Relaxed structures from a DFT study of SiCl adsorbed on Si-terminated tetragonal MoSi2(112) precovered with 14.5 O per nm²

They can include metastable forms and reference structures, such as a clean host or a free molecule. Learned potentials proposed many of the starting structures, and made any amorphous part.

A slab (ClMo24O18Si61), relaxed in rev-vdW-DF2 with the first 48 atoms held:
104
Lattice="12.8556 0 0 -3.222 9.6417 0 0 0 25" pbc="T T F"
Si 3.178 3.18 6
Si 9.606 3.18 6
Si -0.039 6.394 6
Si 6.389 6.394 6
Si 3.172 9.608 6
Si 9.6 9.608 6
Si 5.609 2.397 6.673
Si 12.036 2.397 6.673
Si 2.392 5.611 6.673
Si 8.82 5.611 6.673
Si -0.825 8.825 6.673
Si 5.603 8.825 6.673
Mo 1.581 1.583 7.321
Mo 8.009 1.583 7.321
Mo 4.793 4.797 7.321
Mo 11.22 4.797 7.321
Mo 1.576 8.011 7.321
Mo 8.004 8.011 7.321
Si 3.982 0.769 7.968
Si 10.41 0.769 7.968
Si 0.765 3.983 7.968
Si 7.193 3.983 7.968
Si 3.977 7.197 7.968
Si 10.404 7.197 7.968
Si 3.196 3.199 8.641
Si 9.624 3.199 8.641
Si -0.02 6.413 8.641
Si 6.407 6.413 8.641
Si 3.191 9.627 8.641
Si 9.619 9.627 8.641
Mo 5.597 2.385 9.289
Mo 12.024 2.385 9.289
Mo 2.38 5.599 9.289
Mo 8.808 5.599 9.289
Mo -0.836 8.813 9.289
Mo 5.591 8.813 9.289
Si 1.57 1.571 9.937
Si 7.997 1.571 9.937
Si 4.781 4.785 9.937
Si 11.209 4.785 9.937
Si 1.564 7.999 9.937
Si 7.992 7.999 9.937
Si 4 0.787 10.609
Si 10.428 0.787 10.609
Si 0.784 4.001 10.609
Si 7.212 4.001 10.609
Si 3.995 7.215 10.609
Si 10.423 7.215 10.609
Mo 3.205 3.2 11.168
Mo 9.611 3.198 11.192
Mo -0.005 6.421 11.169
Mo 6.409 6.422 11.21
Mo 3.165 9.61 11.235
Mo 9.612 9.619 11.245
Si -0.814 8.801 11.941
Si 2.456 5.537 11.995
Si 8.83 5.577 11.986
Si 5.541 8.855 11.998
Si 5.589 2.366 12.079
Si 11.968 2.415 12.051
Si 1.651 1.76 12.449
Si -1.495 4.852 12.51
Si 4.892 4.886 12.534
Si 1.672 7.925 12.529
Si 8.117 1.646 12.559
Si 8.13 7.903 12.685
Mo 0.845 4.012 13.123
Mo 7.196 4.01 13.124
Mo -2.365 7.127 13.127
Mo 10.465 0.746 13.193
Mo 3.985 0.823 13.202
Mo 3.99 7.22 13.219
O 0.985 8.362 14.05
O 7.399 8.434 14.152
Si -2.318 9.183 14.346
Si 2.246 5.747 14.56
O -0.171 0.781 14.671
O 9.064 3.954 14.696
Si 5.698 8.65 14.699
O 3.865 8.912 14.747
O 3.996 2.61 14.804
Si 10.024 2.576 14.835
O 0.523 5.556 14.763
O 2.374 0.149 15.045
Si 5.859 0.39 15.018
Si 0.084 2.452 14.962
Si 5.667 3.158 14.992
Si 9.401 5.657 14.99
O 5.467 6.957 14.985
Si 2.479 3.345 15.07
Si 6.507 5.585 15.057
Si -0.967 6.375 15.128
O 11.476 2.934 15.576
Si 0.353 8.751 15.551
O 6.393 1.812 15.676
O 7.957 6.063 15.726
O 2.871 4.798 15.787
O 1.378 2.535 16.031
O 5.73 4.46 16.033
O 10.718 5.592 16.03
Si 9.387 0.732 16.249
O -0.29 7.457 16.241
O 1.642 9.417 16.259
Cl 11.084 0.083 17.296

A slab (ClMo24O18Si61), relaxed in rev-vdW-DF2 with the first 48 atoms held:
104
Lattice="12.8556 0 0 -3.222 9.6417 0 0 0 25" pbc="T T F"
Si 3.178 3.18 6
Si 9.606 3.18 6
Si -0.039 6.394 6
Si 6.389 6.394 6
Si 3.172 9.608 6
Si 9.6 9.608 6
Si 5.609 2.397 6.673
Si 12.036 2.397 6.673
Si 2.392 5.611 6.673
Si 8.82 5.611 6.673
Si -0.825 8.825 6.673
Si 5.603 8.825 6.673
Mo 1.581 1.583 7.321
Mo 8.009 1.583 7.321
Mo 4.793 4.797 7.321
Mo 11.22 4.797 7.321
Mo 1.576 8.011 7.321
Mo 8.004 8.011 7.321
Si 3.982 0.769 7.968
Si 10.41 0.769 7.968
Si 0.765 3.983 7.968
Si 7.193 3.983 7.968
Si 3.977 7.197 7.968
Si 10.404 7.197 7.968
Si 3.196 3.199 8.641
Si 9.624 3.199 8.641
Si -0.02 6.413 8.641
Si 6.407 6.413 8.641
Si 3.191 9.627 8.641
Si 9.619 9.627 8.641
Mo 5.597 2.385 9.289
Mo 12.024 2.385 9.289
Mo 2.38 5.599 9.289
Mo 8.808 5.599 9.289
Mo -0.836 8.813 9.289
Mo 5.591 8.813 9.289
Si 1.57 1.571 9.937
Si 7.997 1.571 9.937
Si 4.781 4.785 9.937
Si 11.209 4.785 9.937
Si 1.564 7.999 9.937
Si 7.992 7.999 9.937
Si 4 0.787 10.609
Si 10.428 0.787 10.609
Si 0.784 4.001 10.609
Si 7.212 4.001 10.609
Si 3.995 7.215 10.609
Si 10.423 7.215 10.609
Mo 3.198 3.216 11.165
Mo 9.613 3.185 11.193
Mo -0.022 6.422 11.174
Mo 6.404 6.421 11.223
Mo 3.167 9.608 11.223
Mo -3.165 9.617 11.41
Si -0.745 8.774 11.843
Si 2.436 5.555 11.996
Si 8.818 5.582 11.995
Si 5.592 2.362 12.068
Si 11.945 2.442 12.075
Si 5.555 8.827 12.053
Si 1.639 1.841 12.466
Si -1.526 4.848 12.509
Si 4.865 4.892 12.536
Si 1.662 7.934 12.509
Si 8.103 1.652 12.553
Si 8.004 8.05 12.559
Mo 7.175 4.026 13.112
Mo 0.814 4.062 13.139
Mo 10.436 7.08 13.133
Mo 10.439 0.742 13.236
Mo 3.951 0.835 13.16
Mo 3.96 7.224 13.201
O 0.962 8.38 14.019
Si -2.535 9.549 14.075
Si 2.247 5.779 14.599
O 2.302 0.246 14.748
O 12.438 0.976 14.715
Si 5.548 8.833 14.716
O 3.802 9.008 14.747
O 3.952 2.667 14.805
O 8.988 3.91 14.764
O 0.51 5.6 14.802
O 10 8.155 14.842
O 5.559 7.117 14.895
Si 5.758 0.482 15.009
Si 9.972 2.548 14.967
Si -0.023 2.605 15.015
Si 5.612 3.242 14.979
Si 9.378 5.578 14.979
Si 6.507 5.679 14.977
Si 2.424 3.371 15.087
Si -1.001 6.354 15.13
Si 0.21 8.848 15.435
O 7.962 6.143 15.644
O 6.317 1.887 15.685
O 11.391 3.069 15.679
O 2.82 4.81 15.834
O 1.312 2.563 16.044
O 5.696 4.587 15.973
O 10.668 5.625 16.043
O -0.425 7.565 16.145
O 1.473 9.526 16.2
Si 9.361 0.723 16.417
Cl 11.065 0.063 17.405

A slab (ClMo24O18Si61), relaxed in rev-vdW-DF2 with the first 48 atoms held:
104
Lattice="12.8556 0 0 -3.222 9.6417 0 0 0 25" pbc="T T F"
Si 3.178 3.18 6
Si 9.606 3.18 6
Si -0.039 6.394 6
Si 6.389 6.394 6
Si 3.172 9.608 6
Si 9.6 9.608 6
Si 5.609 2.397 6.673
Si 12.036 2.397 6.673
Si 2.392 5.611 6.673
Si 8.82 5.611 6.673
Si -0.825 8.825 6.673
Si 5.603 8.825 6.673
Mo 1.581 1.583 7.321
Mo 8.009 1.583 7.321
Mo 4.793 4.797 7.321
Mo 11.22 4.797 7.321
Mo 1.576 8.011 7.321
Mo 8.004 8.011 7.321
Si 3.982 0.769 7.968
Si 10.41 0.769 7.968
Si 0.765 3.983 7.968
Si 7.193 3.983 7.968
Si 3.977 7.197 7.968
Si 10.404 7.197 7.968
Si 3.196 3.199 8.641
Si 9.624 3.199 8.641
Si -0.02 6.413 8.641
Si 6.407 6.413 8.641
Si 3.191 9.627 8.641
Si 9.619 9.627 8.641
Mo 5.597 2.385 9.289
Mo 12.024 2.385 9.289
Mo 2.38 5.599 9.289
Mo 8.808 5.599 9.289
Mo -0.836 8.813 9.289
Mo 5.591 8.813 9.289
Si 1.57 1.571 9.937
Si 7.997 1.571 9.937
Si 4.781 4.785 9.937
Si 11.209 4.785 9.937
Si 1.564 7.999 9.937
Si 7.992 7.999 9.937
Si 4 0.787 10.609
Si 10.428 0.787 10.609
Si 0.784 4.001 10.609
Si 7.212 4.001 10.609
Si 3.995 7.215 10.609
Si 10.423 7.215 10.609
Mo 3.208 3.2 11.177
Mo 9.6 3.207 11.216
Mo -0.013 6.421 11.166
Mo 6.42 6.394 11.222
Mo 3.169 9.611 11.24
Mo 9.61 9.638 11.222
Si 8.837 5.608 11.911
Si -0.829 8.793 11.928
Si 2.419 5.532 12.001
Si 5.598 2.345 12.1
Si 11.948 2.394 12.09
Si 5.573 8.785 12.083
Si 1.631 1.763 12.439
Si -1.504 4.855 12.48
Si 4.877 4.884 12.54
Si 1.663 7.922 12.511
Si 8.078 8.067 12.545
Si 8.105 1.664 12.556
Mo 0.806 4.004 13.142
Mo 10.415 7.157 13.08
Mo 3.956 0.81 13.205
Mo 7.203 4.097 13.226
Mo 3.959 7.184 13.215
Mo 10.448 0.701 13.256
O 8.89 5.645 13.886
O 0.946 8.33 14.034
Si -2.362 9.176 14.32
O -0.24 0.759 14.648
Si 2.183 5.74 14.584
Si 5.573 8.715 14.723
O 3.935 2.6 14.764
O 0.444 5.558 14.763
O 3.843 8.941 14.775
O 2.344 0.138 15
Si 5.795 0.403 15.013
Si 0.06 2.429 14.995
Si 5.568 3.159 14.979
O 5.566 7.003 14.972
Si 2.419 3.331 15.065
Si -1.068 6.372 15.075
Si 10.079 2.302 15.186
Si 6.401 5.543 15.228
O 8.96 3.545 15.329
Si 9.121 5.189 15.455
Si 0.301 8.723 15.526
O 6.329 1.831 15.659
O 11.529 2.848 15.798
O 2.774 4.773 15.817
O 1.384 2.456 16.03
O 10.602 5.593 15.999
O 5.495 4.425 16.069
O 7.78 5.825 16.162
O -0.394 7.447 16.209
O 1.591 9.387 16.247
Si 9.563 0.383 16.492
Cl 8.095 9.185 17.268

A slab (ClMo24O18Si61), relaxed in rev-vdW-DF2 with the first 48 atoms held:
104
Lattice="12.8556 0 0 -3.222 9.6417 0 0 0 25" pbc="T T F"
Si 3.178 3.18 6
Si 9.606 3.18 6
Si -0.039 6.394 6
Si 6.389 6.394 6
Si 3.172 9.608 6
Si 9.6 9.608 6
Si 5.609 2.397 6.673
Si 12.036 2.397 6.673
Si 2.392 5.611 6.673
Si 8.82 5.611 6.673
Si -0.825 8.825 6.673
Si 5.603 8.825 6.673
Mo 1.581 1.583 7.321
Mo 8.009 1.583 7.321
Mo 4.793 4.797 7.321
Mo 11.22 4.797 7.321
Mo 1.576 8.011 7.321
Mo 8.004 8.011 7.321
Si 3.982 0.769 7.968
Si 10.41 0.769 7.968
Si 0.765 3.983 7.968
Si 7.193 3.983 7.968
Si 3.977 7.197 7.968
Si 10.404 7.197 7.968
Si 3.196 3.199 8.641
Si 9.624 3.199 8.641
Si -0.02 6.413 8.641
Si 6.407 6.413 8.641
Si 3.191 9.627 8.641
Si 9.619 9.627 8.641
Mo 5.597 2.385 9.289
Mo 12.024 2.385 9.289
Mo 2.38 5.599 9.289
Mo 8.808 5.599 9.289
Mo -0.836 8.813 9.289
Mo 5.591 8.813 9.289
Si 1.57 1.571 9.937
Si 7.997 1.571 9.937
Si 4.781 4.785 9.937
Si 11.209 4.785 9.937
Si 1.564 7.999 9.937
Si 7.992 7.999 9.937
Si 4 0.787 10.609
Si 10.428 0.787 10.609
Si 0.784 4.001 10.609
Si 7.212 4.001 10.609
Si 3.995 7.215 10.609
Si 10.423 7.215 10.609
Mo 3.199 3.225 11.15
Mo 9.619 3.188 11.205
Mo -0.01 6.444 11.212
Mo 6.41 6.405 11.197
Mo 3.162 9.608 11.236
Mo 9.625 9.613 11.202
Si 5.558 2.42 11.969
Si 2.451 5.553 11.995
Si 8.809 5.609 12.046
Si 5.594 8.785 12.012
Si 12.001 2.385 12.064
Si -0.86 8.847 12.052
Si 1.694 1.725 12.446
Si -1.496 4.861 12.533
Si 4.9 4.876 12.526
Si 8.13 8.026 12.542
Si 8.156 1.565 12.551
Si 1.662 7.994 12.607
Mo 10.452 0.659 13.141
Mo 3.999 0.874 13.107
Mo 7.219 3.942 13.094
Mo 0.853 3.994 13.133
Mo -2.361 7.118 13.239
Mo 4.015 7.199 13.201
O 1.279 8.711 14.182
Si 2.346 5.741 14.557
O 0.016 0.773 14.659
O 0.627 5.526 14.711
Si -2.09 9.204 14.691
O 3.962 2.581 14.795
O 9.145 3.78 14.76
Si 5.853 8.709 14.777
O 4.07 8.871 14.783
Si 5.611 3.132 14.906
O 5.765 6.985 14.862
Si 0.058 2.43 15.006
Si 9.545 5.436 15.023
Si 6.659 5.526 15
Si 9.929 2.291 15.052
Si 2.458 3.329 15.079
Si -0.817 6.352 15.136
O 10.015 7.915 15.28
O 2.55 0.107 15.429
O 6.239 1.71 15.471
O 11.43 2.627 15.725
O 8.108 5.933 15.719
Si 0.637 8.756 15.717
O 2.914 4.769 15.789
Si 6.642 0.227 16.015
O 5.787 4.429 15.956
O 10.92 5.439 15.987
O 1.362 2.564 16.071
O -0.005 7.367 16.221
Si 8.96 0.655 16.633
O 1.951 9.249 16.564
Cl 9.68 0.439 18.554

A slab (Mo24O18Si60), relaxed in rev-vdW-DF2 with the first 48 atoms held:
102
Lattice="12.8556 0 0 -3.222 9.6417 0 0 0 25" pbc="T T F"
Si 3.178 3.18 6
Si 9.606 3.18 6
Si -0.039 6.394 6
Si 6.389 6.394 6
Si 3.172 9.608 6
Si 9.6 9.608 6
Si 5.609 2.397 6.673
Si 12.036 2.397 6.673
Si 2.392 5.611 6.673
Si 8.82 5.611 6.673
Si -0.825 8.825 6.673
Si 5.603 8.825 6.673
Mo 1.581 1.583 7.321
Mo 8.009 1.583 7.321
Mo 4.793 4.797 7.321
Mo 11.22 4.797 7.321
Mo 1.576 8.011 7.321
Mo 8.004 8.011 7.321
Si 3.982 0.769 7.968
Si 10.41 0.769 7.968
Si 0.765 3.983 7.968
Si 7.193 3.983 7.968
Si 3.977 7.197 7.968
Si 10.404 7.197 7.968
Si 3.196 3.199 8.641
Si 9.624 3.199 8.641
Si -0.02 6.413 8.641
Si 6.407 6.413 8.641
Si 3.191 9.627 8.641
Si 9.619 9.627 8.641
Mo 5.597 2.385 9.289
Mo 12.024 2.385 9.289
Mo 2.38 5.599 9.289
Mo 8.808 5.599 9.289
Mo -0.836 8.813 9.289
Mo 5.591 8.813 9.289
Si 1.57 1.571 9.937
Si 7.997 1.571 9.937
Si 4.781 4.785 9.937
Si 11.209 4.785 9.937
Si 1.564 7.999 9.937
Si 7.992 7.999 9.937
Si 4 0.787 10.609
Si 10.428 0.787 10.609
Si 0.784 4.001 10.609
Si 7.212 4.001 10.609
Si 3.995 7.215 10.609
Si 10.423 7.215 10.609
Mo 3.202 3.2 11.17
Mo 9.614 3.196 11.194
Mo 0 6.415 11.171
Mo 6.413 6.421 11.209
Mo 3.16 9.61 11.235
Mo 9.604 9.624 11.258
Si -0.807 8.806 11.945
Si 5.522 8.841 11.933
Si 11.987 2.389 12.043
Si 2.442 5.527 11.993
Si 8.841 5.573 11.99
Si 5.584 2.376 12.081
Si 8.078 1.664 12.529
Si 1.664 1.751 12.464
Si -1.492 4.847 12.507
Si 4.884 4.892 12.534
Si 1.677 7.92 12.524
Si 8.18 7.885 12.655
Mo 0.838 3.992 13.142
Mo 7.193 4.028 13.117
Mo -2.336 7.133 13.131
Mo 10.387 0.732 13.195
Mo 4.008 0.828 13.219
Mo 3.981 7.212 13.228
O 1.01 8.364 14.044
O 7.46 8.404 14.124
Si 5.707 8.684 14.414
Si -2.254 9.186 14.367
Si 10.084 2.648 14.613
Si 2.255 5.741 14.56
O 9.075 3.967 14.701
O -0.112 0.738 14.788
O 3.998 2.63 14.817
O 0.534 5.556 14.764
O 4.003 9.007 14.832
Si 0.083 2.415 14.999
Si 5.664 3.207 15.001
Si 6.53 5.642 15.04
Si 9.425 5.689 14.997
O 5.518 7.043 14.969
O 2.442 0.159 15.065
Si 5.931 0.446 15.053
Si 2.474 3.349 15.093
Si -0.939 6.392 15.132
O 11.414 2.84 15.579
Si 0.421 8.753 15.557
O 6.396 1.885 15.721
O 7.982 6.08 15.739
O 2.867 4.806 15.802
O 5.721 4.535 16.012
O 10.749 5.597 16.03
O 1.371 2.557 16.071
O -0.24 7.465 16.244
O 1.722 9.403 16.262
